Relaxed structures from a DFT study of Te on Si's site at the quadruple Shockley stacking fault (4,4) on (0001) in SiC (P63mc)

They can include metastable forms and reference structures, such as a clean host or a free molecule. Learned potentials proposed many of the starting structures, and made any amorphous part.

A guest at one site (C144Si143Te), relaxed in r2SCAN:
288
Lattice="9.233 -5.3307 0 0 10.6614 0 0 0 30.2151" pbc="T T T"
Si 4.624 -2.664 0.009
Si 7.701 -2.664 0.009
Si 0.007 0.001 0.009
Si 3.085 0.001 0.009
Si 6.162 0.002 0.009
Si 1.546 2.667 0.009
Si 4.624 2.667 0.009
Si 7.701 2.667 0.009
Si 0.007 5.332 0.009
Si 3.085 5.332 0.009
Si 6.162 5.332 0.009
Si 1.546 7.997 0.009
C 4.622 -2.664 1.902
C 7.7 -2.664 1.902
C 0.006 0.001 1.901
C 3.084 0.001 1.901
C 6.161 0.001 1.902
C 1.545 2.666 1.901
C 4.622 2.666 1.901
C 7.7 2.666 1.902
C 0.006 5.332 1.902
C 3.084 5.332 1.902
C 6.161 5.331 1.902
C 1.545 7.997 1.902
Si 6.161 -3.553 2.524
Si 1.545 -0.888 2.524
Si 4.622 -0.888 2.524
Si 7.7 -0.888 2.524
Si 0.006 1.778 2.524
Si 3.083 1.778 2.524
Si 6.161 1.778 2.524
Si 1.544 4.443 2.524
Si 4.622 4.443 2.524
Si 7.7 4.443 2.524
Si 0.006 7.108 2.524
Si 3.083 7.108 2.524
C 6.16 -3.554 4.41
C 1.543 -0.888 4.41
C 4.621 -0.888 4.41
C 7.699 -0.888 4.411
C 0.005 1.777 4.41
C 3.082 1.777 4.41
C 6.16 1.777 4.411
C 1.543 4.442 4.41
C 4.621 4.442 4.411
C 7.699 4.442 4.41
C 0.005 7.108 4.41
C 3.082 7.108 4.41
Si 7.699 -4.442 5.04
Si 3.082 -1.777 5.04
Si 6.159 -1.777 5.04
Si 1.543 0.889 5.04
Si 4.621 0.888 5.04
Si 7.698 0.889 5.04
Si 0.004 3.554 5.04
Si 3.082 3.554 5.04
Si 6.16 3.554 5.04
Si 1.543 6.219 5.04
Si 4.621 6.219 5.04
Si 0.004 8.885 5.04
C 7.697 -4.443 6.932
C 3.081 -1.777 6.933
C 6.158 -1.778 6.933
C 1.542 0.888 6.933
C 4.619 0.887 6.932
C 7.697 0.888 6.933
C 0.003 3.553 6.933
C 3.08 3.553 6.933
C 6.159 3.553 6.933
C 1.542 6.218 6.933
C 4.62 6.218 6.933
C 0.003 8.884 6.933
Si 6.159 -3.555 7.555
Si 1.541 -0.89 7.555
Si 4.619 -0.889 7.556
Si 7.697 -0.89 7.555
Si 0.002 1.776 7.555
Si 3.081 1.776 7.555
Si 6.157 1.776 7.555
Si 1.542 4.441 7.556
Si 4.619 4.441 7.555
Si 7.697 4.442 7.556
Si 0.003 7.107 7.555
Si 3.08 7.107 7.555
C 6.157 -3.556 9.442
C 4.618 -0.89 9.444
C 7.696 -0.89 9.442
C 0.001 1.775 9.443
C 3.079 1.775 9.444
C 6.156 1.774 9.442
C 1.54 4.44 9.444
C 4.617 4.44 9.442
C 7.695 4.441 9.444
C 0.001 7.107 9.442
C 3.079 7.106 9.442
C 1.54 9.771 9.443
Si 7.695 -2.667 10.065
Si 0.002 -0.001 10.066
Si 3.077 -0.002 10.066
Si 6.158 -0.002 10.065
Si 1.539 2.662 10.066
Si 4.618 2.664 10.065
Si 7.693 2.661 10.065
Si -0.001 5.33 10.065
Si 3.079 5.33 10.065
Si 6.153 5.328 10.065
Si 1.54 7.994 10.065
Si 4.618 7.992 10.065
C 7.693 -2.669 11.956
C 3.076 -0.004 11.959
C 6.156 -0.005 11.955
C 9.231 0.001 11.953
C 1.537 2.662 11.959
C 4.615 2.662 11.956
C 7.689 2.66 11.953
C 3.075 5.33 11.955
C 6.15 5.325 11.953
C 9.231 5.327 11.959
C 1.537 7.993 11.956
C 4.618 7.99 11.953
Si 6.152 -1.781 12.578
Si 9.232 -1.772 12.568
Si 1.538 0.886 12.57
Si 4.619 0.882 12.571
Si 7.692 0.885 12.576
Si 9.223 3.545 12.569
Si 3.075 3.556 12.571
Si 6.154 3.551 12.578
Si 1.535 6.215 12.579
Si 4.615 6.216 12.576
Si 7.684 6.212 12.569
Si 3.083 8.878 12.568
C 6.151 -1.782 14.473
C 9.227 -1.77 14.461
C 1.532 0.882 14.494
C 4.622 0.882 14.465
C 7.689 0.883 14.471
C 6.15 3.549 14.474
C 9.219 3.54 14.459
C 3.076 3.558 14.464
C 1.535 6.215 14.473
C 4.611 6.213 14.471
C 7.678 6.211 14.46
C 3.083 8.872 14.46
Si 9.195 -3.542 15.044
Si 3.097 1.786 15.044
Si 1.531 9.73 15.043
Si 4.614 -0.895 15.096
Si 7.683 -0.891 15.103
Si 6.155 1.773 15.103
Si 9.227 1.765 15.1
Si 1.534 4.44 15.096
Si 4.615 4.44 15.103
Si 7.688 4.436 15.094
Si 3.072 7.096 15.103
Si 6.144 7.105 15.1
C 9.082 -3.483 16.938
C 1.526 9.601 16.938
C 4.602 -0.896 16.998
C 7.667 -0.886 17.002
C 9.217 1.747 16.999
C 3.186 1.838 16.957
C 6.157 1.774 17.003
C 1.527 4.43 16.998
C 4.617 4.442 17.003
C 7.685 4.435 16.996
C 3.069 7.079 17.002
C 6.124 7.105 16.999
Si 6.143 -1.786 17.642
Si 9.203 -1.721 17.649
Si 7.684 0.88 17.645
Si 6.146 3.546 17.643
Si 9.177 3.495 17.646
Si 1.527 6.21 17.642
Si 4.606 6.211 17.645
Si 7.617 6.197 17.646
Si 3.113 8.827 17.649
Te 1.522 0.875 17.677
Si 4.667 0.864 17.652
Si 3.083 3.607 17.652
C 6.152 -1.781 19.525
C 9.23 -1.781 19.526
C 4.617 0.885 19.529
C 7.692 0.885 19.525
C 3.076 3.553 19.529
C 6.153 3.55 19.524
C 9.231 3.551 19.525
C 1.535 6.215 19.524
C 4.614 6.216 19.525
C 7.692 6.216 19.524
C 3.074 8.881 19.526
C 1.547 0.891 19.732
Si 7.689 -2.666 20.167
Si 3.128 -0.031 20.215
Si 6.164 -0.007 20.169
Si 9.229 0.005 20.165
Si 1.538 2.722 20.216
Si 4.62 2.665 20.168
Si 7.685 2.657 20.164
Si 3.078 5.339 20.169
Si 6.146 5.324 20.164
Si 9.185 5.301 20.215
Si 1.538 7.989 20.167
Si 4.62 7.987 20.165
C 4.621 -2.666 22.047
C 7.698 -2.667 22.045
C 6.16 -0.003 22.047
C 4.618 2.664 22.046
C 7.695 2.665 22.046
C 0.003 5.332 22.047
C 3.079 5.333 22.047
C 6.158 5.328 22.046
C 1.541 7.996 22.045
C 3.092 -0.007 22.075
C 1.542 2.678 22.075
C 9.228 5.326 22.073
Si 6.16 -3.555 22.675
Si 4.632 -0.896 22.691
Si 7.7 -0.889 22.675
Si -0.001 1.781 22.685
Si 3.087 1.78 22.687
Si 6.158 1.775 22.674
Si 4.618 4.442 22.674
Si 7.689 4.437 22.688
Si 1.542 4.456 22.691
Si 0.003 7.109 22.675
Si 3.082 7.109 22.674
Si 1.544 9.767 22.685
C 6.163 -3.553 24.56
C 1.546 -0.888 24.566
C 4.628 -0.889 24.569
C 7.703 -0.887 24.56
C 0.006 1.779 24.566
C 3.086 1.779 24.566
C 6.162 1.778 24.56
C 1.546 4.449 24.57
C 4.623 4.444 24.56
C 7.698 4.442 24.567
C 0.007 7.11 24.56
C 3.085 7.111 24.56
Si 7.7 -4.441 25.193
Si 3.087 -1.776 25.194
Si 6.166 -1.777 25.194
Si 1.546 0.89 25.194
Si 4.626 0.889 25.194
Si 7.702 0.89 25.19
Si 0.008 3.557 25.194
Si 3.085 3.558 25.193
Si 6.16 3.554 25.193
Si 1.546 6.225 25.194
Si 4.624 6.221 25.19
Si 0.006 8.885 25.193
C 7.703 -4.44 27.085
C 3.087 -1.774 27.086
C 6.166 -1.776 27.086
C 1.548 0.891 27.085
C 4.626 0.891 27.086
C 7.703 0.891 27.084
C 0.009 3.557 27.086
C 3.086 3.557 27.086
C 6.163 3.555 27.085
C 1.547 6.224 27.086
C 4.625 6.222 27.084
C 0.008 8.887 27.085
Si 6.164 -3.552 27.708
Si 1.547 -0.886 27.708
Si 4.626 -0.887 27.708
Si 7.703 -0.886 27.708
Si 0.008 1.779 27.708
Si 3.086 1.779 27.708
Si 6.164 1.779 27.708
Si 1.547 4.446 27.708
Si 4.625 4.445 27.708
Si 7.702 4.444 27.707
Si 0.008 7.11 27.708
Si 3.086 7.11 27.708
C 6.162 -3.552 29.595
C 1.546 -0.887 29.594
C 4.624 -0.887 29.594
C 7.702 -0.887 29.595
C 0.007 1.779 29.594
C 3.085 1.779 29.594
C 6.163 1.778 29.594
C 1.546 4.444 29.594
C 4.624 4.444 29.594
C 7.701 4.444 29.594
C 0.007 7.109 29.595
C 3.085 7.109 29.595

A guest at one site (C144Si143Te), relaxed in r2SCAN:
288
Lattice="9.233 -5.3307 0 0 10.6614 0 0 0 30.2151" pbc="T T T"
Si 4.619 -2.663 0.006
Si 7.696 -2.663 0.006
Si 0.002 0.002 0.007
Si 3.08 0.002 0.007
Si 6.157 0.002 0.006
Si 1.541 2.668 0.007
Si 4.619 2.667 0.006
Si 7.696 2.668 0.006
Si 0.002 5.333 0.006
Si 3.08 5.333 0.006
Si 6.157 5.333 0.006
Si 1.541 7.998 0.006
C 4.621 -2.662 1.898
C 7.698 -2.662 1.898
C 0.004 0.003 1.899
C 3.081 0.003 1.899
C 6.159 0.003 1.898
C 1.543 2.669 1.899
C 4.62 2.668 1.898
C 7.698 2.669 1.898
C 0.004 5.334 1.898
C 3.081 5.334 1.898
C 6.159 5.334 1.898
C 1.543 7.999 1.898
Si 6.159 -3.551 2.522
Si 1.543 -0.885 2.522
Si 4.621 -0.885 2.522
Si 7.699 -0.885 2.522
Si 0.004 1.78 2.522
Si 3.082 1.78 2.522
Si 6.16 1.78 2.522
Si 1.543 4.446 2.522
Si 4.62 4.446 2.522
Si 7.698 4.445 2.523
Si 0.004 7.111 2.522
Si 3.082 7.111 2.522
C 6.161 -3.55 4.408
C 1.544 -0.884 4.409
C 4.623 -0.885 4.408
C 7.701 -0.884 4.408
C 0.006 1.781 4.409
C 3.083 1.781 4.409
C 6.161 1.781 4.408
C 1.544 4.448 4.408
C 4.622 4.447 4.408
C 7.699 4.446 4.409
C 0.005 7.112 4.408
C 3.084 7.112 4.408
Si 7.7 -4.438 5.04
Si 3.084 -1.773 5.039
Si 6.164 -1.774 5.039
Si 1.545 0.893 5.04
Si 4.624 0.893 5.039
Si 7.7 0.893 5.042
Si 0.006 3.559 5.039
Si 3.084 3.559 5.039
Si 6.159 3.557 5.039
Si 1.545 6.226 5.039
Si 4.623 6.224 5.042
Si 0.006 8.889 5.04
C 7.702 -4.439 6.934
C 3.087 -1.771 6.932
C 6.169 -1.774 6.929
C 1.547 0.894 6.934
C 4.626 0.892 6.931
C 7.702 0.894 6.934
C 0.009 3.56 6.932
C 3.085 3.561 6.931
C 6.158 3.556 6.93
C 1.547 6.231 6.929
C 4.624 6.225 6.934
C 0.006 8.891 6.934
Si 4.632 -0.888 7.548
Si 3.088 1.784 7.55
Si 1.546 4.457 7.548
Si 6.164 -3.549 7.56
Si 1.547 -0.885 7.553
Si 7.704 -0.883 7.56
Si 0.006 1.784 7.553
Si 6.163 1.781 7.56
Si 4.623 4.448 7.56
Si 7.694 4.443 7.55
Si 0.007 7.114 7.56
Si 3.086 7.115 7.56
C 6.165 -3.551 9.448
C 4.64 -0.892 9.432
C 7.706 -0.885 9.448
C 3.089 1.784 9.445
C 6.16 1.779 9.447
C 4.62 4.447 9.447
C 7.683 4.437 9.436
C 1.546 4.466 9.432
C 0.006 7.116 9.448
C 3.086 7.117 9.448
C 1.546 -0.884 9.451
C 0.007 1.783 9.451
Si 3.108 -0.005 10.011
Si 1.549 2.696 10.011
Si 9.215 5.321 10.016
Si 4.628 -2.666 10.071
Si 7.696 -2.659 10.074
Si 6.17 0.003 10.072
Si 4.628 2.673 10.073
Si 7.696 2.662 10.073
Si 0.004 5.342 10.071
Si 3.087 5.343 10.072
Si 6.152 5.335 10.073
Si 1.544 7.996 10.074
C 3.231 -0.069 11.911
C 1.555 2.834 11.911
C 9.078 5.242 11.92
C 4.636 -2.671 11.963
C 7.701 -2.665 11.968
C 6.18 -0.006 11.963
C 4.621 2.669 11.966
C 7.681 2.651 11.965
C 6.135 5.328 11.965
C 0.004 5.352 11.963
C 3.084 5.356 11.963
C 1.541 8.003 11.968
Si 6.158 -1.774 12.597
Si 9.193 -1.725 12.606
Te 1.532 0.885 12.569
Si 4.69 0.907 12.604
Si 7.697 0.887 12.594
Si 9.209 3.487 12.609
Si 3.129 3.609 12.604
Si 6.159 3.557 12.598
Si 1.542 6.222 12.597
Si 4.616 6.224 12.594
Si 7.624 6.233 12.609
Si 3.102 8.826 12.606
C 6.151 -1.778 14.487
C 9.23 -1.777 14.489
C 4.614 0.886 14.487
C 7.691 0.886 14.485
C 9.225 3.548 14.491
C 3.074 3.554 14.487
C 6.151 3.552 14.488
C 1.535 6.217 14.487
C 4.612 6.219 14.485
C 7.685 6.216 14.491
C 3.075 8.883 14.489
C 1.529 0.884 14.638
Si 4.615 -0.892 15.122
Si 7.684 -0.886 15.122
Si 6.158 1.778 15.121
Si 9.226 1.765 15.124
Si 1.534 4.444 15.122
Si 4.617 4.445 15.121
Si 7.683 4.437 15.123
Si 3.073 7.099 15.122
Si 6.14 7.109 15.124
Si 9.181 -3.531 15.158
Si 3.115 1.799 15.157
Si 1.532 9.718 15.158
C 9.215 -3.555 17.033
C 4.605 -0.893 17.016
C 7.683 -0.893 17.016
C 3.071 1.774 17.031
C 6.145 1.772 17.015
C 9.222 1.77 17.017
C 1.528 4.436 17.016
C 4.606 4.438 17.015
C 7.684 4.437 17.018
C 3.067 7.102 17.016
C 6.143 7.103 17.017
C 1.528 9.759 17.033
Si 6.146 -1.782 17.644
Si 4.613 0.881 17.65
Si 7.684 0.883 17.644
Si 6.145 3.549 17.643
Si 3.069 3.556 17.65
Si 1.529 6.215 17.644
Si 4.606 6.214 17.644
Si 9.221 -1.775 17.65
Si 1.527 0.883 17.651
Si 9.217 3.544 17.651
Si 7.677 6.212 17.651
Si 3.073 8.875 17.65
C 6.149 -1.78 19.53
C 9.226 -1.778 19.534
C 1.532 0.885 19.533
C 4.611 0.885 19.533
C 7.687 0.885 19.531
C 9.225 3.55 19.534
C 3.071 3.552 19.533
C 6.148 3.551 19.53
C 1.532 6.216 19.53
C 4.61 6.216 19.531
C 7.686 6.215 19.534
C 3.073 8.881 19.534
Si 7.687 -2.668 20.159
Si 3.072 -0.004 20.16
Si 6.15 -0.004 20.16
Si 9.227 -0.001 20.16
Si 1.532 2.664 20.16
Si 4.61 2.663 20.159
Si 7.686 2.662 20.16
Si 3.071 5.329 20.16
Si 6.147 5.327 20.16
Si 9.225 5.327 20.161
Si 1.532 7.993 20.159
Si 4.611 7.992 20.16
C 7.689 -2.667 22.046
C 3.073 -0.002 22.046
C 6.151 -0.002 22.046
C 9.228 -0.001 22.046
C 1.534 2.664 22.046
C 4.611 2.663 22.045
C 7.689 2.663 22.046
C 3.073 5.329 22.046
C 6.15 5.328 22.046
C 9.228 5.329 22.046
C 1.534 7.994 22.045
C 4.612 7.994 22.046
Si 9.228 -3.555 22.672
Si 4.612 -0.89 22.672
Si 7.69 -0.89 22.672
Si 3.073 1.775 22.672
Si 6.151 1.775 22.672
Si 9.228 1.775 22.672
Si 1.534 4.441 22.672
Si 4.612 4.441 22.672
Si 7.689 4.44 22.672
Si 3.073 7.106 22.672
Si 6.151 7.106 22.672
Si 1.534 9.771 22.672
C 9.23 -3.554 24.558
C 4.614 -0.889 24.558
C 7.692 -0.889 24.558
C 3.075 1.776 24.558
C 6.153 1.776 24.558
C 9.23 1.777 24.558
C 1.536 4.442 24.558
C 4.614 4.442 24.558
C 7.692 4.442 24.558
C 3.075 7.107 24.558
C 6.153 7.107 24.558
C 1.536 9.772 24.558
Si 6.153 -1.777 25.188
Si 9.231 -1.777 25.189
Si 1.537 0.888 25.188
Si 4.614 0.888 25.189
Si 7.692 0.888 25.188
Si 3.075 3.553 25.189
Si 6.153 3.553 25.189
Si 9.231 3.554 25.189
Si 1.537 6.219 25.188
Si 4.614 6.219 25.188
Si 7.692 6.219 25.189
Si 3.075 8.884 25.189
C 7.694 -4.441 27.08
C 3.077 -1.776 27.08
C 6.155 -1.776 27.08
C 1.539 0.889 27.08
C 4.616 0.889 27.08
C 7.694 0.889 27.08
C 0 3.555 27.08
C 3.077 3.555 27.08
C 6.155 3.555 27.08
C 1.539 6.22 27.08
C 4.616 6.22 27.08
C 0 8.885 27.08
Si 6.155 -3.553 27.704
Si 1.539 -0.887 27.704
Si 4.616 -0.888 27.704
Si 7.694 -0.888 27.704
Si 0 1.778 27.704
Si 3.078 1.778 27.704
Si 6.155 1.778 27.704
Si 1.539 4.443 27.704
Si 4.616 4.443 27.704
Si 7.694 4.443 27.704
Si 0 7.109 27.704
Si 3.078 7.109 27.704
C 6.157 -3.552 29.59
C 1.541 -0.886 29.59
C 4.618 -0.886 29.59
C 7.696 -0.886 29.59
C 0.002 1.779 29.59
C 3.079 1.779 29.59
C 6.157 1.779 29.59
C 1.541 4.444 29.59
C 4.618 4.444 29.59
C 7.696 4.444 29.59
C 0.002 7.11 29.59
C 3.079 7.11 29.59

A guest at one site (C144Si143Te), relaxed in r2SCAN:
288
Lattice="9.233 -5.3307 0 0 10.6614 0 0 0 30.2151" pbc="T T T"
Si 9.23 -5.329 0.003
Si 4.614 -2.664 0.002
Si 7.691 -2.664 0.003
Si 3.075 0.001 0.003
Si 6.153 0.001 0.002
Si 9.23 0.001 0.003
Si 1.536 2.667 0.003
Si 4.614 2.667 0.003
Si 7.691 2.667 0.002
Si 3.075 5.332 0.002
Si 6.152 5.332 0.003
Si 1.536 7.997 0.003
C 9.228 -5.328 1.894
C 4.612 -2.662 1.893
C 7.689 -2.663 1.895
C 3.073 0.003 1.894
C 6.15 0.002 1.893
C 9.227 0.003 1.894
C 1.534 2.668 1.894
C 4.611 2.668 1.894
C 7.688 2.668 1.893
C 3.072 5.334 1.893
C 6.15 5.334 1.894
C 1.534 7.999 1.894
Si 6.149 -3.55 2.518
Si 9.227 -3.551 2.517
Si 1.533 -0.886 2.517
Si 4.611 -0.886 2.517
Si 7.688 -0.885 2.518
Si 3.072 1.78 2.517
Si 6.15 1.779 2.516
Si 9.226 1.78 2.516
Si 1.533 4.446 2.517
Si 4.61 4.446 2.516
Si 7.688 4.445 2.517
Si 3.073 7.111 2.516
C 6.147 -3.549 4.404
C 9.225 -3.549 4.402
C 1.531 -0.885 4.403
C 4.61 -0.885 4.403
C 7.685 -0.884 4.404
C 3.07 1.781 4.403
C 6.148 1.779 4.4
C 9.224 1.782 4.4
C 1.53 4.448 4.403
C 4.607 4.447 4.4
C 7.684 4.446 4.403
C 3.072 7.113 4.4
Si 7.685 -4.437 5.032
Si 3.071 -1.773 5.032
Si 6.147 -1.772 5.037
Si 9.224 -1.772 5.032
Si 1.531 0.893 5.032
Si 4.61 0.892 5.032
Si 7.686 0.893 5.034
Si 3.069 3.559 5.032
Si 6.143 3.555 5.029
Si 9.224 3.558 5.032
Si 1.531 6.229 5.029
Si 4.608 6.223 5.034
C 7.682 -4.436 6.924
C 3.071 -1.772 6.924
C 6.146 -1.772 6.931
C 9.222 -1.77 6.924
C 1.529 0.894 6.924
C 4.608 0.891 6.924
C 7.684 0.895 6.928
C 3.064 3.561 6.923
C 6.135 3.553 6.916
C 9.22 3.561 6.923
C 1.529 6.237 6.916
C 4.606 6.224 6.928
Si 9.223 -3.548 7.545
Si 1.532 -0.885 7.541
Si 3.071 1.781 7.541
Si 7.667 4.442 7.531
Si 1.525 4.465 7.531
Si 4.606 -0.883 7.554
Si 7.685 -0.881 7.555
Si 6.144 1.78 7.552
Si 9.222 1.786 7.551
Si 4.603 4.447 7.551
Si 3.069 7.116 7.552
Si 6.144 7.112 7.555
C 9.229 -3.552 9.442
C 4.603 -0.881 9.445
C 7.684 -0.882 9.443
C 3.074 1.783 9.429
C 6.141 1.778 9.441
C 9.22 1.789 9.441
C 4.599 4.447 9.441
C 7.651 4.436 9.404
C 1.523 4.483 9.405
C 3.07 7.119 9.441
C 6.144 7.112 9.443
C 1.531 9.773 9.428
Si 1.551 2.714 9.991
Si 9.197 5.295 9.991
Si 4.609 -2.657 10.075
Si 7.682 -2.659 10.067
Si 3.061 0.009 10.058
Si 6.143 0.002 10.075
Si 9.219 0.014 10.067
Si 4.607 2.672 10.071
Si 7.677 2.668 10.068
Si 3.067 5.344 10.068
Si 6.136 5.336 10.067
Si 1.528 8.001 10.071
C 1.61 2.907 11.827
C 9.059 5.148 11.827
C 7.691 -2.664 11.949
C 4.614 -2.653 11.967
C 3.09 -0.008 11.959
C 6.143 -0.004 11.967
C 9.218 0.02 11.963
C 7.661 2.636 11.963
C 4.621 2.668 11.963
C 6.131 5.333 11.963
C 3.086 5.373 11.963
C 1.538 7.99 11.963
Si 6.152 -1.775 12.588
Si 9.218 -1.758 12.594
Si 4.621 0.899 12.605
Si 7.675 0.879 12.594
Si 9.207 3.47 12.58
Si 3.137 3.618 12.58
Si 6.154 3.554 12.596
Si 1.538 6.22 12.596
Si 4.615 6.24 12.594
Si 7.67 6.222 12.594
Si 3.07 8.875 12.605
Te 1.267 1.045 12.698
C 6.169 -1.785 14.484
C 4.635 0.882 14.494
C 7.704 0.881 14.484
C 3.089 3.544 14.481
C 6.166 3.547 14.487
C 0.021 3.556 14.491
C 1.549 6.213 14.487
C 4.628 6.214 14.484
C 7.703 6.199 14.491
C 0.014 8.879 14.481
C 3.092 8.871 14.494
C 1.618 0.843 14.757
Si 9.227 -3.551 15.142
Si 4.629 -0.896 15.126
Si 7.709 -0.893 15.122
Si 6.174 1.771 15.12
Si 1.552 4.44 15.126
Si 4.632 4.44 15.121
Si 7.703 4.431 15.125
Si 0.009 7.094 15.121
Si 3.092 7.094 15.12
Si 6.166 7.097 15.122
Si 3.146 1.783 15.186
Si 1.567 9.71 15.186
C 6.166 -3.559 17.017
C 4.625 -0.894 17.021
C 7.704 -0.896 17.017
C 0.002 1.775 17.038
C 6.169 1.77 17.016
C 1.553 4.434 17.021
C 4.63 4.439 17.016
C 7.708 4.433 17.021
C 0.01 7.097 17.016
C 3.09 7.098 17.016
C 3.108 1.786 17.06
C 1.546 9.741 17.06
Si 6.166 -1.783 17.644
Si 1.55 0.882 17.649
Si 7.705 0.88 17.643
Si 6.167 3.547 17.643
Si 1.55 6.212 17.643
Si 4.629 6.214 17.643
Si 4.637 0.882 17.659
Si 0.009 3.549 17.65
Si 3.094 3.559 17.661
Si 7.703 6.213 17.65
Si 0.004 8.867 17.661
Si 3.093 8.869 17.659
C 3.09 -1.785 19.541
C 6.165 -1.783 19.532
C 1.548 0.883 19.537
C 4.629 0.881 19.541
C 7.703 0.882 19.531
C 6.163 3.548 19.531
C 0.009 3.551 19.536
C 3.087 3.555 19.543
C 1.547 6.215 19.531
C 4.626 6.214 19.531
C 7.701 6.212 19.536
C 0.003 8.875 19.543
Si 4.628 -2.672 20.162
Si 7.703 -2.671 20.159
Si 3.087 -0.006 20.162
Si 6.166 -0.007 20.162
Si 1.547 2.662 20.162
Si 4.625 2.661 20.162
Si 7.699 2.658 20.163
Si 0.008 5.327 20.16
Si 3.086 5.33 20.163
Si 6.162 5.325 20.16
Si 1.546 7.99 20.162
Si 0.007 10.656 20.162
C 4.624 -2.67 22.048
C 7.7 -2.669 22.046
C 0.005 -0.004 22.048
C 3.084 -0.004 22.048
C 6.163 -0.005 22.048
C 1.545 2.662 22.048
C 4.623 2.662 22.048
C 7.698 2.66 22.049
C 0.006 5.328 22.047
C 3.084 5.329 22.049
C 6.161 5.326 22.047
C 1.545 7.992 22.048
Si 6.162 -3.558 22.672
Si 1.544 -0.892 22.673
Si 4.623 -0.893 22.673
Si 7.701 -0.892 22.672
Si 0.006 1.773 22.672
Si 3.083 1.773 22.673
Si 6.16 1.772 22.674
Si 1.545 4.44 22.672
Si 4.622 4.439 22.673
Si 7.699 4.438 22.672
Si 0.005 7.104 22.673
Si 3.084 7.105 22.674
C 6.159 -3.556 24.558
C 1.542 -0.891 24.558
C 4.62 -0.891 24.558
C 7.698 -0.891 24.558
C 0.003 1.775 24.558
C 3.081 1.775 24.558
C 6.158 1.774 24.559
C 1.542 4.44 24.558
C 4.62 4.44 24.558
C 7.697 4.44 24.558
C 0.003 7.105 24.558
C 3.081 7.106 24.559
Si 7.697 -4.444 25.188
Si 3.081 -1.779 25.188
Si 6.158 -1.779 25.188
Si 1.542 0.887 25.188
Si 4.619 0.886 25.188
Si 7.697 0.886 25.188
Si 0.003 3.552 25.188
Si 3.08 3.552 25.188
Si 6.158 3.552 25.188
Si 1.542 6.217 25.188
Si 4.619 6.217 25.188
Si 0.003 8.883 25.188
C 7.695 -4.443 27.079
C 3.078 -1.777 27.079
C 6.156 -1.777 27.079
C 1.539 0.888 27.079
C 4.617 0.888 27.079
C 7.695 0.888 27.079
C 0 3.553 27.079
C 3.078 3.553 27.079
C 6.156 3.553 27.079
C 1.539 6.219 27.079
C 4.617 6.219 27.079
C 0 8.884 27.079
Si 6.155 -3.554 27.702
Si 1.539 -0.889 27.702
Si 4.616 -0.889 27.702
Si 7.694 -0.889 27.702
Si 0 1.777 27.702
Si 3.077 1.777 27.702
Si 6.155 1.776 27.702
Si 1.539 4.442 27.702
Si 4.616 4.442 27.702
Si 7.694 4.442 27.702
Si 0 7.107 27.702
Si 3.078 7.107 27.702
C 6.153 -3.553 29.587
C 9.231 -3.553 29.588
C 1.536 -0.887 29.588
C 4.614 -0.887 29.587
C 7.692 -0.888 29.587
C 3.075 1.778 29.588
C 6.153 1.778 29.587
C 9.231 1.778 29.587
C 1.536 4.443 29.587
C 4.614 4.443 29.587
C 7.692 4.443 29.587
C 3.075 7.109 29.587
